Relaxed structures from a DFT study of one CO2 molecule in porous organosilicate glass (SiCOH) with two methyl groups to three Si (modelled as Si27C18O45H54)

They can include metastable forms, forms that only their symmetry keeps from distorting, and reference structures, such as a clean host or a free molecule. Many lattices were held, and may come from another functional. Learned potentials proposed many of the starting structures, and made any amorphous part.

A cell of the film (18 C, 54 H, 45 O and 27 Si atoms), relaxed in r2SCAN+rVV10:
144
Lattice="13.1147 -0.3886 -0.0922 -0.3884 13.3201 0.3641 -0.1153 0.3827 12.5071" pbc="T T T"
O 9.899 -0.238 -0.038
O 3.012 0.996 0.092
C 11.402 3.142 0.143
H 10.83 4.076 0.113
Si 10.81 12.118 0.446
H 11.213 9.698 0.516
C 10.326 10.341 0.511
Si 8.399 -0.123 0.575
O 0.755 4.847 0.717
Si 2.046 10.999 0.708
O 8.14 1.419 1.022
H 11.369 2.759 1.169
Si 2.144 5.549 1.167
H 6.513 3.991 1.442
O 1.668 9.586 1.36
H 9.762 10.14 1.429
H 8.217 4.48 1.465
Si 3.086 0.367 1.57
O 1.73 6.978 1.804
O 2.461 12.08 1.842
O 11.651 12.49 1.796
H 3.4 3.575 1.901
C 7.434 3.97 2.033
O 4.551 0.666 2.17
H 4.421 8.428 2.213
O 7.943 12.235 2.253
Si 7.926 2.24 2.407
C 3.071 4.51 2.367
Si 1.995 8.428 2.446
H 6.613 9.49 2.364
O 1.98 1.061 2.519
H 3.96 5.03 2.74
H 7.26 4.535 2.954
C 3.728 8.594 3.046
H 2.433 4.248 3.219
O 12.645 10.487 3.19
O 6.774 1.496 3.294
O 9.299 2.184 3.272
H 8.107 9.324 3.302
C 7.097 9.747 3.311
Si 11.868 11.908 3.285
Si 5.567 0.439 3.408
H 3.915 9.598 3.443
Si 7.202 11.567 3.538
O 0.903 8.622 3.638
O 5.721 12.234 3.693
H 3.967 7.864 3.826
Si 1.213 1.074 3.939
H 11.383 6.382 3.94
O 10.46 11.668 4.033
H 6.536 9.271 4.12
O 0.614 2.543 4.243
O -0.392 13.337 4.266
Si 0.261 9.916 4.361
H 9.93 7.073 4.695
O 4.836 0.707 4.817
Si 9.867 2.036 4.789
O 11.266 2.853 4.854
C 10.874 6.554 4.895
O 8.027 11.924 4.895
O 10.19 0.48 5.12
O 2.215 0.681 5.137
O 1.434 10.775 5.071
H 10.649 5.575 5.327
H 2.88 6.16 5.292
Si 9.58 12.205 5.298
Si 12.802 2.752 5.364
O 12.306 8.995 5.356
O 0.18 4.661 5.722
Si 3.633 0.317 5.832
H 8.462 3.772 5.821
H 7.711 2.173 5.95
C 8.662 2.712 6.009
Si 11.938 7.548 6.012
H 3.63 8.927 6.096
H 3.115 4.738 6.315
C 2.716 5.758 6.297
O 0.234 7.185 6.446
Si 2.173 10.851 6.517
O 3.284 12.031 6.454
H 12.688 0.687 6.719
Si 0.916 5.728 6.685
H 9.89 10.257 6.763
C 10.045 11.337 6.848
C 12.958 1.734 6.895
C 2.991 9.256 6.921
H 9.046 2.619 7.03
H 3.29 6.359 7.007
H 2.235 8.485 7.096
H 11.106 11.499 7.071
H 3.769 2.304 7.275
C 3.822 1.221 7.418
H 0.869 2.141 7.369
O 11.175 7.861 7.416
O 1.028 11.24 7.617
H 12.308 2.126 7.685
H 9.46 11.709 7.695
H 3.608 9.346 7.818
H 4.785 0.99 7.884
H 3.029 0.931 8.117
O 0.675 5.307 8.244
Si 11.67 8.023 8.96
H 4.556 7.215 9.087
O -0.183 9.432 9.112
Si 0.696 10.775 9.127
H 5.127 9.804 9.259
H 2.348 3.49 9.532
O 12.191 6.578 9.489
H 4.382 5.534 9.604
Si 0.351 5.982 9.683
H 9.984 9.626 9.71
H 5.056 11.491 9.788
H 9.396 7.958 9.851
O 2.1 10.509 9.875
O -0.13 11.951 9.871
H 3.802 2.571 9.981
C 4.468 6.563 9.964
C 10.268 8.605 9.986
C 4.952 10.454 10.12
O 1.636 6.84 10.164
C 2.931 3.103 10.374
H 5.397 6.647 10.536
O 1.281 0.788 10.586
O 0 4.793 10.702
H 5.743 10.253 10.849
Si 3.31 10.17 10.897
H 7.058 0.436 10.968
H 3.292 3.95 10.967
Si 3.018 7.061 10.988
H 10.537 8.598 11.046
Si -0.026 12.808 11.238
O 3.152 8.63 11.392
Si 1.926 2.011 11.452
O 11.614 12.834 11.648
H 6.85 12.069 11.83
H 10.788 2.793 12.008
O 0.725 2.79 12.207
Si -0.097 4.192 12.216
H 9.583 10.443 12.168
O 3.174 11.156 12.191
C 6.647 13.081 12.193
O 2.969 6.187 12.358
O 0.638 11.9 12.402
H 5.632 13.093 12.607

A cell of the film (18 C, 54 H, 45 O and 27 Si atoms), relaxed in r2SCAN+rVV10:
144
Lattice="13.1147 -0.3886 -0.0922 -0.3884 13.3201 0.3641 -0.1153 0.3827 12.5071" pbc="T T T"
O 9.845 -0.288 -0.032
C 11.535 3.214 0.021
O 3.119 1.021 0.176
H 11.426 9.789 0.431
C 10.495 10.361 0.359
Si 10.828 12.173 0.446
O 0.803 5.059 0.668
Si 2.042 11.049 0.688
Si 7.975 13.069 0.999
O 8.042 1.271 1.112
H 11.46 2.864 1.057
Si 2.24 5.645 1.148
H 9.842 10.049 1.181
O 1.676 9.608 1.293
H 7.99 4.339 1.5
Si 3.132 0.354 1.64
H 6.316 3.758 1.56
H 3.398 3.563 1.717
O 11.579 12.545 1.848
O 1.929 7.042 1.899
O 2.482 12.075 1.864
C 7.261 3.799 2.111
O 4.58 0.593 2.299
C 3.114 4.471 2.26
H 4.484 8.707 2.296
O 7.994 12.093 2.306
Si 7.861 2.106 2.494
Si 2.059 8.541 2.459
H 6.769 9.309 2.466
O 2.009 1.056 2.562
H 4.026 4.917 2.672
H 7.095 4.372 3.029
H 2.465 4.169 3.089
C 3.754 8.86 3.099
O 12.656 10.566 3.2
O 9.278 2.139 3.287
Si 11.848 11.969 3.328
C 7.209 9.614 3.42
Si 5.587 0.268 3.522
O 6.804 1.324 3.467
H 8.236 9.232 3.456
H 3.868 9.887 3.462
O 0.928 8.711 3.618
Si 7.248 11.441 3.598
O 5.744 12.071 3.708
H 4.01 8.177 3.917
Si 1.24 1.095 3.98
H 11.286 6.323 4.004
O 10.475 11.693 4.121
H 6.642 9.14 4.226
O 0.706 2.586 4.309
O -0.415 13.418 4.289
Si 0.235 9.963 4.365
Si 9.868 2.033 4.8
O 11.302 2.789 4.795
H 9.862 7.034 4.793
O 4.849 0.435 4.941
H 2.752 6.164 5.005
C 10.817 6.528 4.972
O 8.032 11.86 4.961
O 10.119 0.482 5.206
O 2.227 0.648 5.171
O 1.363 10.812 5.16
O 12.24 8.988 5.288
Si 12.81 2.752 5.385
H 10.616 5.563 5.448
Si 9.569 12.201 5.379
H 8.555 3.874 5.768
O 0.099 4.678 5.786
Si 3.59 0.249 5.947
H 7.749 2.313 6.002
C 8.72 2.819 6.009
H 3.051 4.727 5.985
C 2.69 5.761 6.022
Si 11.917 7.565 6.013
H 2.436 8.418 6.307
O 0.233 7.222 6.406
Si 0.947 5.775 6.617
H 3.958 9.271 6.612
Si 2.029 10.786 6.644
H 12.719 0.671 6.719
H 3.364 6.333 6.666
O 3.094 12.007 6.747
H 9.936 10.265 6.844
C 12.933 1.727 6.914
C 2.909 9.189 6.917
C 10.052 11.35 6.932
H 9.123 2.766 7.026
H 3.825 2.354 7.205
H 11.105 11.547 7.163
C 3.823 1.286 7.444
H 0.821 2.178 7.443
O 11.203 7.917 7.431
H 12.225 2.079 7.673
O 0.805 11.023 7.697
H 9.45 11.7 7.777
H 4.775 1.051 7.931
H 2.869 8.856 7.959
H 3.02 1.099 8.165
O 0.897 5.42 8.209
H 4.751 10.18 8.888
Si 11.541 7.97 9.021
H 4.687 7.247 9.066
O 12.514 9.226 9.346
Si 0.484 10.784 9.261
O 12.305 6.596 9.43
H 4.388 5.568 9.535
H 4.624 11.817 9.538
H 2.588 3.549 9.621
Si 0.513 6.073 9.641
H 9.444 9.035 9.695
H 9.317 7.269 9.752
C 4.69 10.76 9.813
C 4.551 6.577 9.923
O -0.115 12.148 9.897
C 9.975 8.116 9.967
O 1.859 10.388 9.999
H 3.987 2.548 10.063
O 1.738 6.999 10.154
H 5.621 10.613 10.368
C 3.149 3.127 10.461
H 5.485 6.575 10.494
O 0.213 4.855 10.648
O 1.351 0.923 10.667
Si 3.244 10.263 10.831
H 6.974 0.217 11.044
Si 3.144 7.156 10.962
H 10.166 8.137 11.043
H 3.559 3.952 11.053
O 3.37 8.723 11.335
Si 0.002 12.968 11.286
Si 2.077 2.099 11.536
O 11.657 13.039 11.711
H 10.996 2.819 11.884
H 9.888 10.485 11.924
H 6.817 11.873 11.964
O 3.146 11.244 12.135
Si 0.051 4.323 12.183
O 0.939 2.965 12.295
O 3.064 6.307 12.344
C 6.596 12.893 12.294
H 10.808 4.499 12.429
O 0.625 12.008 12.434
H 5.59 12.895 12.727

A cell of the film with one added CO2 (19 C, 54 H, 47 O and 27 Si atoms), relaxed in r2SCAN+rVV10:
147
Lattice="13.2797 -0.2623 0.3669 -0.2554 13.3476 0.0317 0.3638 0.0324 12.6453" pbc="T T T"
O 4.168 11.442 0.15
Si 6.669 3.281 0.273
O 10.173 1.578 0.4
O 3.378 0.495 0.534
O 8.261 3.382 0.515
O 4.227 6.527 0.604
Si 3.714 8.052 0.711
O 5.015 9.02 0.68
O 6.725 10.98 0.7
Si 11.975 4.705 0.963
O 11.58 8.403 1.115
Si 12.095 12.343 1.063
Si 7.448 12.362 1.096
Si 9.549 2.773 1.28
C 8.22 8.485 1.312
H 1.37 2.542 1.401
O 10.649 3.923 1.483
O 6.591 0.072 1.574
O 5.97 2.625 1.577
H 12.543 1.329 1.72
H 0.618 6.017 1.692
H 2.919 3.298 1.777
O 12.043 10.913 1.813
O 0.497 9.257 2.045
Si 3.052 0.888 2.076
C 2.215 2.52 2.094
O 2.898 8.211 2.083
C 12.379 0.378 2.235
Si 12.219 9.374 2.243
O 8.525 12.073 2.264
C 12.981 5.26 2.399
O 8.33 8.783 2.437
Si 5.978 1.276 2.467
H 11.413 0.442 2.748
O 9.126 2.194 2.722
H -0.011 4.676 2.664
O 1.931 13.069 2.826
O 4.468 0.943 2.899
H 13.166 0.233 2.978
H 12.416 5.971 3.011
Si 1.826 9.063 2.958
H 1.852 2.777 3.095
O 2.489 10.518 3.266
O 11.45 9.119 3.642
O 6.852 1.474 3.812
Si 8.572 11.977 3.896
Si 2.051 11.915 3.97
Si 8.457 1.63 4.089
H 6.143 11.768 4.119
H 1.042 7.164 4.295
H 6.931 10.196 4.267
O 9.859 11.112 4.322
O 9.055 0.152 4.418
C 1.439 8.161 4.513
C 7.01 11.252 4.543
O 0.561 11.72 4.58
H 11.683 -0.015 4.879
Si 10.663 9.815 4.884
H 4.271 12.368 4.931
H 8.85 8.165 4.981
H 2.333 8.043 5.132
H 0.688 8.706 5.094
H 8.355 3.76 5.281
C 3.243 12.364 5.299
C 8.767 2.768 5.489
H 6.946 11.332 5.632
H 3.289 0.014 5.664
H 9.841 2.876 5.669
C 9.565 8.585 5.693
C 12.098 -0.105 5.883
O 11.73 10.365 5.987
H 12.772 0.744 6.054
H 10.16 7.764 6.104
H 3.17 11.646 6.123
Si 12.731 11.642 6.116
H 8.305 2.391 6.406
H 9.009 9.04 6.518
H 11.274 -0.027 6.595
O 0.187 11.833 7.205
H 1.913 1.27 7.381
H 10.241 1.866 7.935
H 11.716 2.838 7.871
H 3.021 3.873 8.026
H 2.987 0.088 8.155
C 2.039 0.625 8.258
H 6.188 0.796 8.262
C 10.975 2.4 8.546
H 4.466 4.776 8.492
Si 0.359 12.822 8.486
H 7.022 2.328 8.578
H 0.35 4.719 8.61
C 3.448 4.518 8.801
H 2.863 5.442 8.828
O 12.511 0.051 8.971
C 6.76 1.356 9.008
H 1.114 8.938 8.95
H 2.119 1.261 9.145
H 10.451 3.215 9.057
H 7.691 0.817 9.211
H 2.358 7.695 9.182
H 2.802 9.407 9.161
C 2.036 8.695 9.489
Si 11.741 1.241 9.752
O 0.561 11.897 9.808
H 0.574 5.862 9.949
H 6.282 5.938 9.897
C 13.32 4.698 9.998
H 12.252 4.942 9.982
H 11.654 7.671 10.065
H 5.041 7.178 10.158
O 4.402 2.34 10.319
H 5.303 9.77 10.258
H 6.357 11.196 10.341
Si 3.449 3.649 10.43
O 10.55 0.573 10.643
Si 5.816 1.578 10.568
C 5.832 6.599 10.645
H 7.023 9.584 10.646
O 12.81 1.982 10.732
O 1.946 3.174 10.825
Si 0.366 3.569 10.803
H 11.689 9.277 10.811
C 6.146 10.22 10.791
H 6.609 7.291 10.981
C 11.403 8.231 10.972
H 10.318 8.198 11.105
O 2.771 12.453 11.102
O 5.455 0.124 11.207
Si 1.78 8.802 11.31
Si 1.276 11.845 11.254
O 6.738 2.422 11.606
O 4.022 4.601 11.616
O 1.324 10.304 11.731
O 0.617 7.783 11.81
Si 5.202 5.622 12.074
O 3.166 8.429 12.062
Si 3.99 12.828 12.1
Si 10.342 0.241 12.207
Si 12.28 7.546 12.435
O 0.49 12.695 12.372
O 8.586 13.009 12.458
Si 5.772 10.439 12.578
O 13.203 3.72 12.675
O 6.44 4.793 12.719
O 11.838 6.007 12.716
O 11.157 12.49 12.732
O 8.478 8.204 12.837

A cell of the film with one added CO2 (19 C, 54 H, 47 O and 27 Si atoms), relaxed in r2SCAN+rVV10:
147
Lattice="13.2797 -0.2623 0.3669 -0.2554 13.3476 0.0317 0.3638 0.0324 12.6453" pbc="T T T"
Si 6.645 3.289 0.291
O 10.119 1.567 0.416
O 3.394 0.445 0.532
O 8.24 3.407 0.517
O 4.181 6.507 0.609
Si 3.711 8.047 0.722
O 5.035 8.981 0.693
O 6.725 10.972 0.782
Si 11.971 4.698 0.957
Si 12.098 12.357 1.029
C 8.308 6.643 1.147
O 11.626 8.385 1.129
Si 7.453 12.366 1.109
Si 9.523 2.783 1.286
H 1.381 2.505 1.37
O 10.639 3.92 1.461
O 6.604 0.099 1.561
O 5.958 2.641 1.603
H 12.533 1.34 1.694
H 0.595 6.022 1.707
H 2.925 3.262 1.764
O 12.026 10.922 1.768
Si 3.057 0.852 2.067
C 2.218 2.483 2.072
O 2.896 8.219 2.094
O 0.519 9.323 2.058
C 12.378 0.386 2.208
O 8.372 6.2 2.227
Si 12.234 9.398 2.232
O 8.545 12.134 2.277
C 12.966 5.243 2.402
Si 5.976 1.279 2.474
H 11.415 0.443 2.725
O 9.102 2.231 2.737
H -0.013 4.652 2.652
O 1.935 13.036 2.822
H 13.171 0.246 2.947
O 4.469 0.919 2.897
H 12.385 5.932 3.025
Si 1.833 9.071 2.978
H 1.844 2.74 3.069
O 2.523 10.502 3.334
O 11.452 9.157 3.627
O 6.841 1.469 3.826
Si 8.585 12.03 3.907
Si 2.052 11.91 3.995
Si 8.442 1.664 4.106
H 6.909 10.257 4.194
H 6.154 11.851 4.167
H 1 7.155 4.266
O 9.865 11.147 4.318
O 9.065 0.197 4.445
C 1.41 8.141 4.507
C 7.019 11.291 4.537
O 0.553 11.707 4.581
H 11.701 -0.003 4.864
H 8.843 8.188 4.875
Si 10.658 9.839 4.87
H 4.248 12.414 4.981
H 2.296 7.996 5.134
H 0.663 8.688 5.092
H 8.307 3.808 5.257
C 3.215 12.407 5.332
C 8.725 2.825 5.493
C 9.531 8.599 5.621
H 6.977 11.297 5.63
H 3.243 0.064 5.668
H 9.795 2.948 5.684
C 12.105 -0.097 5.872
H 12.787 0.744 6.047
H 10.107 7.766 6.036
O 11.711 10.371 5.993
Si 12.722 11.642 6.115
H 3.136 11.71 6.174
H 8.255 2.462 6.411
H 8.941 9.036 6.432
H 11.275 -0.008 6.577
O 0.173 11.836 7.206
H 1.839 1.307 7.379
H 11.724 2.822 7.846
H 10.242 1.859 7.907
H 3.028 3.851 8.039
H 2.947 0.147 8.141
C 1.988 0.661 8.252
H 6.21 0.817 8.271
C 10.975 2.394 8.519
H 4.483 4.731 8.512
Si 0.336 12.825 8.487
H 7.026 2.353 8.616
H 0.358 4.694 8.598
C 3.46 4.488 8.818
H 2.888 5.42 8.844
H 1.152 8.941 8.94
O 12.472 0.023 8.992
C 6.772 1.371 9.029
H 10.451 3.216 9.018
H 2.057 1.294 9.142
H 7.708 0.839 9.23
H 2.38 7.685 9.184
H 2.843 9.392 9.175
C 2.065 8.688 9.49
Si 11.715 1.24 9.745
O 0.573 11.893 9.797
H 0.587 5.845 9.931
H 6.229 5.92 9.897
C 13.327 4.683 9.984
H 12.261 4.935 9.962
H 11.609 7.668 10.083
H 4.959 7.134 10.153
O 4.383 2.294 10.332
H 5.456 9.741 10.267
Si 3.441 3.61 10.443
H 6.507 11.166 10.408
O 10.502 0.61 10.635
Si 5.812 1.56 10.584
C 5.767 6.579 10.641
O 12.786 1.977 10.727
H 7.155 9.553 10.739
O 1.932 3.145 10.822
Si 0.356 3.557 10.796
H 11.749 9.278 10.808
C 6.271 10.189 10.844
H 6.53 7.292 10.963
C 11.416 8.249 10.99
O 2.79 12.416 11.094
O 5.476 0.095 11.209
H 10.336 8.27 11.16
Si 1.285 11.835 11.244
Si 1.789 8.796 11.309
O 6.706 2.423 11.633
O 4.011 4.548 11.641
O 1.305 10.292 11.721
O 0.635 7.761 11.799
Si 5.166 5.604 12.084
O 3.172 8.448 12.074
Si 4.011 12.785 12.093
Si 10.317 0.246 12.195
Si 12.299 7.543 12.438
O 0.506 12.7 12.356
O 8.579 12.97 12.443
Si 5.816 10.405 12.614
O 13.199 3.718 12.666
O 6.424 4.806 12.736
O 11.835 6.006 12.715
O 8.608 7.132 12.719
O 11.171 12.52 12.686
O 4.554 11.426 12.776

A cell of the film with one added CO2 (19 C, 54 H, 47 O and 27 Si atoms), relaxed in r2SCAN+rVV10:
147
Lattice="13.2797 -0.2623 0.3669 -0.2554 13.3476 0.0317 0.3638 0.0324 12.6453" pbc="T T T"
Si 6.644 3.28 0.274
O 10.115 1.549 0.393
O 3.396 0.415 0.52
O 8.239 3.389 0.5
O 4.169 6.496 0.584
O 5.062 8.958 0.604
Si 3.726 8.045 0.681
O 6.708 10.973 0.77
Si 11.988 4.642 0.981
Si 12.085 12.33 1.024
Si 7.433 12.367 1.098
O 11.698 8.312 1.231
H 1.36 2.472 1.33
Si 9.516 2.76 1.27
O 6.58 0.106 1.527
O 10.639 3.884 1.472
O 5.958 2.652 1.6
H 12.505 1.312 1.682
H 2.902 3.24 1.709
H 0.638 5.899 1.751
O 12.012 10.889 1.751
Si 3.049 0.837 2.047
C 2.199 2.463 2.03
O 2.949 8.256 2.069
O 0.583 9.386 2.083
C 12.36 0.36 2.202
Si 12.284 9.394 2.276
O 8.511 12.147 2.278
C 12.988 5.152 2.437
Si 5.965 1.28 2.456
H 11.4 0.412 2.726
O 9.084 2.205 2.717
O 1.933 13.023 2.815
H 13.16 0.229 2.933
O 4.457 0.927 2.881
H 1.828 2.733 3.024
Si 1.901 9.092 2.983
H 13.252 4.291 3.058
H 12.425 5.864 3.051
O 2.601 10.512 3.373
O 11.536 9.182 3.696
O 6.833 1.442 3.811
Si 8.587 12.032 3.906
Si 2.073 11.914 4.003
Si 8.432 1.651 4.094
H 1.062 7.15 4.227
H 6.932 10.246 4.248
H 6.167 11.836 4.238
O 9.888 11.157 4.27
O 9.073 0.197 4.447
C 1.486 8.124 4.49
C 7.047 11.283 4.581
O 0.571 11.66 4.571
H 11.785 0.045 4.818
H 8.87 8.228 4.883
Si 10.681 9.881 4.886
H 4.231 12.53 5.015
H 2.377 7.953 5.102
H 0.75 8.663 5.098
H 8.263 3.794 5.256
C 3.194 12.473 5.351
C 8.703 2.818 5.479
C 9.545 8.646 5.636
H 3.168 0.12 5.677
H 9.773 2.959 5.662
H 7.046 11.299 5.676
C 12.214 -0.024 5.818
H 12.944 0.787 5.933
O 11.681 10.458 6.036
H 10.114 7.82 6.074
Si 12.755 11.682 6.102
H 3.136 11.78 6.198
H 8.249 2.437 6.398
H 8.938 9.094 6.429
H 11.408 0.139 6.536
O 0.208 11.871 7.191
H 1.833 1.353 7.429
H 11.68 2.833 7.847
H 10.208 1.853 7.918
H 3.012 3.811 8.006
O 9.255 12.363 7.959
H 2.936 0.181 8.178
C 1.976 0.691 8.291
H 6.202 0.8 8.259
C 10.94 2.394 8.524
H 4.459 4.709 8.472
Si 0.332 12.843 8.487
H 7.018 2.339 8.591
H 0.329 4.695 8.62
C 9.708 11.623 8.745
C 3.438 4.46 8.779
H 2.858 5.387 8.797
H 1.127 8.933 8.926
O 12.445 0.02 8.958
C 6.766 1.36 9.012
H 10.414 3.208 9.034
H 2.82 9.382 9.145
H 7.705 0.829 9.205
H 2.037 1.306 9.193
H 2.356 7.675 9.16
C 2.044 8.679 9.467
O 10.144 10.869 9.521
Si 11.699 1.236 9.732
O 0.542 11.902 9.793
H 6.23 5.956 9.871
C 13.304 4.671 10.011
H 12.238 4.92 9.999
H 0.562 5.832 9.964
H 4.963 7.166 10.151
H 11.489 7.689 10.196
H 5.532 9.777 10.193
O 4.386 2.293 10.32
Si 3.432 3.601 10.414
H 6.542 11.225 10.388
O 10.496 0.574 10.617
Si 5.81 1.549 10.568
C 5.768 6.599 10.628
O 12.781 1.954 10.713
H 7.227 9.621 10.698
O 1.928 3.128 10.808
Si 0.35 3.531 10.8
C 6.324 10.232 10.797
H 6.53 7.309 10.964
H 11.653 9.28 10.953
C 11.348 8.243 11.129
O 2.769 12.419 11.071
O 5.461 0.079 11.178
Si 1.268 11.83 11.232
Si 1.782 8.789 11.288
H 10.279 8.255 11.361
O 6.706 2.389 11.631
O 3.996 4.564 11.593
O 1.297 10.286 11.699
O 0.636 7.754 11.79
O 3.17 8.443 12.045
Si 5.16 5.601 12.055
Si 4 12.767 12.064
Si 10.31 0.221 12.184
O 0.496 12.685 12.357
O 8.569 12.953 12.429
Si 12.315 7.511 12.504
Si 5.827 10.403 12.563
O 13.2 3.654 12.683
O 6.412 4.786 12.689
O 11.888 5.962 12.747
O 4.543 11.396 12.721
O 11.16 12.494 12.679

A cell of the film with one added CO2 (19 C, 54 H, 47 O and 27 Si atoms), relaxed in r2SCAN+rVV10:
147
Lattice="13.2797 -0.2623 0.3669 -0.2554 13.3476 0.0317 0.3638 0.0324 12.6453" pbc="T T T"
Si 6.624 3.262 0.289
O 10.11 1.563 0.418
O 3.389 0.434 0.532
O 8.21 3.383 0.564
O 4.19 6.503 0.605
Si 3.726 8.045 0.718
O 5.048 8.979 0.665
O 6.718 10.981 0.76
Si 11.974 4.688 0.944
Si 12.092 12.351 1.026
Si 7.453 12.369 1.09
O 11.703 8.353 1.162
Si 9.52 2.775 1.295
H 1.386 2.488 1.386
O 10.619 3.935 1.43
O 6.611 0.109 1.542
O 5.903 2.633 1.593
H 12.534 1.331 1.692
H 0.594 5.997 1.71
H 2.927 3.239 1.804
O 12.014 10.912 1.757
Si 3.057 0.824 2.072
C 2.218 2.456 2.095
O 2.928 8.229 2.097
O 0.573 9.383 2.067
C 12.376 0.378 2.207
Si 12.277 9.404 2.245
O 8.544 12.135 2.257
C 12.959 5.224 2.399
Si 5.966 1.271 2.465
H 11.414 0.439 2.726
O 9.143 2.232 2.763
O 1.938 13.002 2.822
H 13.17 0.235 2.944
O 4.471 0.883 2.902
H 13.252 4.368 3.015
H 12.379 5.916 3.018
Si 1.871 9.076 2.993
H 1.835 2.697 3.092
O 2.576 10.489 3.393
O 11.507 9.159 3.645
O 6.848 1.478 3.803
Si 8.587 12.012 3.885
Si 2.066 11.9 4.018
Si 8.447 1.65 4.108
H 6.917 10.228 4.146
H 0.992 7.144 4.227
H 6.159 11.82 4.16
O 9.88 11.141 4.284
O 9.053 0.175 4.44
C 1.42 8.115 4.494
C 7.028 11.255 4.511
O 0.562 11.679 4.59
H 8.84 8.216 4.82
H 11.708 -0.014 4.852
Si 10.672 9.842 4.859
H 4.244 12.451 5.016
H 2.299 7.939 5.122
H 0.679 8.662 5.087
H 8.282 3.77 5.307
C 3.207 12.441 5.357
C 8.714 2.787 5.518
C 9.528 8.599 5.58
H 6.996 11.237 5.604
H 3.222 0.104 5.669
H 9.782 2.92 5.713
C 12.126 -0.093 5.855
H 12.817 0.745 6.006
H 10.089 7.75 5.981
O 11.697 10.382 6.004
Si 12.727 11.64 6.116
H 3.125 11.762 6.212
H 8.248 2.396 6.427
H 8.937 9.026 6.396
H 11.306 0.015 6.57
O 0.173 11.838 7.208
H 1.836 1.314 7.394
H 11.716 2.839 7.844
H 10.231 1.883 7.914
H 3.059 3.815 8.003
H 2.94 0.15 8.155
C 1.981 0.664 8.264
H 6.195 0.826 8.254
C 10.97 2.412 8.522
H 4.488 4.73 8.489
Si 0.327 12.829 8.488
H 7.027 2.351 8.615
H 0.326 4.698 8.596
C 3.466 4.47 8.78
H 2.874 5.39 8.786
H 1.212 8.957 8.912
O 12.461 0.03 8.976
C 6.764 1.366 9.017
H 10.455 3.234 9.03
H 7.696 0.824 9.21
H 2.046 1.293 9.157
H 2.442 7.705 9.17
H 2.897 9.414 9.177
C 2.117 8.704 9.475
Si 11.712 1.249 9.736
O 0.551 11.896 9.799
H 0.576 5.845 9.928
H 6.296 5.967 9.915
C 13.309 4.685 9.987
H 12.243 4.938 9.982
H 4.996 7.155 10.142
H 11.429 7.656 10.158
H 5.446 9.759 10.241
O 4.394 2.309 10.342
Si 3.44 3.618 10.419
H 6.481 11.193 10.387
O 10.503 0.618 10.628
Si 5.813 1.551 10.577
O 12.794 1.971 10.718
C 5.797 6.608 10.65
H 7.151 9.586 10.697
O 1.933 3.152 10.803
Si 0.355 3.554 10.788
H 11.838 9.262 10.783
C 6.26 10.21 10.816
O 9.308 5.298 10.904
H 6.529 7.34 11.004
C 11.4 8.293 11.048
O 2.778 12.419 11.083
O 5.461 0.086 11.194
Si 1.276 11.832 11.239
H 10.355 8.474 11.316
Si 1.81 8.798 11.29
O 6.726 2.38 11.635
O 3.994 4.589 11.598
O 1.307 10.287 11.707
C 9.091 5.977 11.832
O 0.652 7.754 11.751
Si 5.166 5.611 12.068
O 3.178 8.444 12.076
Si 4 12.779 12.084
Si 10.317 0.247 12.186
Si 12.33 7.543 12.447
O 0.505 12.692 12.36
O 8.579 12.967 12.423
Si 5.812 10.409 12.592
O 13.201 3.696 12.666
O 6.412 4.774 12.689
O 11.871 5.999 12.689
O 8.86 6.68 12.735
O 11.171 12.521 12.677
O 4.541 11.417 12.761
